Relaxed structures: P63/mmc MoTe2(0001) on Fm-3m GeTe(100)

5 cells of MoTe2(0001) on 3 of GeTe(100), with [1-100] along [001]; the film is strained by +0.6% and −3.2% in the plane and +1.2% along its normal. The learned potential PET-MAD placed the film on the substrate, for up to three pairs of terminations. DFT then relaxed up to 6 Å on each side of the interface, with the rest of the substrate held and the rest of the film rigid, and the same atoms of each slab alone.

The strained slab of P63/mmc MoTe2(0001) alone (20 Mo and 40 Te atoms), relaxed in r2SCAN+rVV10:
60
Lattice="4.2036 4.2036 0 -8.4071 4.2036 0 0 0 38.4" pbc="T T F"
Te 0.202 1.574 6.667
Te -5.684 3.255 6.667
Te -2.321 4.096 6.667
Te 1.042 4.937 6.667
Te -4.843 6.618 6.667
Mo -1.752 2.147 8.472
Mo 1.611 2.988 8.472
Mo -7.637 3.829 8.472
Mo -4.275 4.669 8.472
Mo -0.912 5.51 8.472
Te 0.199 1.573 10.283
Te -5.686 3.255 10.283
Te -2.323 4.095 10.283
Te 1.04 4.936 10.283
Te -4.845 6.617 10.283
Te -1.731 2.172 13.785
Te 1.632 3.013 13.785
Te -7.616 3.854 13.785
Te -4.253 4.695 13.785
Te -0.89 5.535 13.785
Mo 0.22 1.6 15.597
Mo -5.665 3.281 15.597
Mo -2.302 4.122 15.597
Mo 1.061 4.962 15.597
Mo -4.824 6.644 15.597
Te -1.732 2.172 17.411
Te 1.631 3.012 17.411
Te -7.617 3.853 17.411
Te -4.254 4.694 17.411
Te -0.891 5.535 17.411
Te 0.216 1.595 20.993
Te -5.669 3.277 20.993
Te -2.306 4.118 20.993
Te 1.057 4.958 20.993
Te -4.828 6.64 20.993
Mo -1.735 2.169 22.805
Mo 1.628 3.009 22.805
Mo -7.62 3.85 22.805
Mo -4.257 4.691 22.805
Mo -0.894 5.532 22.805
Te 0.218 1.595 24.616
Te -5.667 3.276 24.616
Te -2.304 4.117 24.616
Te 1.059 4.958 24.616
Te -4.826 6.639 24.616
Te -1.713 2.188 28.117
Te 1.65 3.029 28.117
Te -7.598 3.869 28.117
Te -4.235 4.71 28.117
Te -0.872 5.551 28.117
Mo 0.237 1.616 29.927
Mo -5.648 3.297 29.927
Mo -2.285 4.138 29.927
Mo 1.078 4.978 29.927
Mo -4.807 6.66 29.927
Te -1.713 2.187 31.733
Te 1.65 3.028 31.733
Te -7.598 3.868 31.733
Te -4.235 4.709 31.733
Te -0.872 5.55 31.733
